Relaxed structures: Cu5Zn8 with Pt on 4 of 10 Cu sites and In on 5 of 16 Zn sites

The cell and atoms relaxed within their starting symmetry. The learned potential PET-MAD chose the sites of any additives.

The crystal (Cu6In5Pt4Zn11), relaxed in r2SCAN:
{"group": "Cm", "cell": {"a": 9.192, "b": 12.791, "c": 8.044, "beta": 124.69}, "sites": [["Cu", "2a", 0.0864, 0.5, 0.9411], ["Cu", "2a", 0.3543, 0, 0.0155], ["Cu", "4b", 0.1851, 0.1799, 0.3564], ["Cu", "4b", 0.3125, 0.3292, 0.6125], ["In", "2a", 0.2128, 0.5, 0.3469], ["In", "4b", 0.1741, 0.1378, 0.6713], ["In", "4b", 0.3699, 0.3704, 0.9908], ["Pt", "2a", 0.0012, 0, 0.3346], ["Pt", "2a", 0.1632, 0.5, 0.6615], ["Pt", "4b", 0.1806, 0.1833, 0.0049], ["Zn", "2a", 0.0022, 0, 0.7945], ["Zn", "2a", 0.195, 0, 0.1856], ["Zn", "2a", 0.3466, 0, 0.5626], ["Zn", "4b", 0.0068, 0.3301, 0.056], ["Zn", "4b", 0.0119, 0.3245, 0.7116], ["Zn", "4b", 0.355, 0.3148, 0.3145], ["Zn", "4b", 0.4732, 0.13, 0.3609]]}
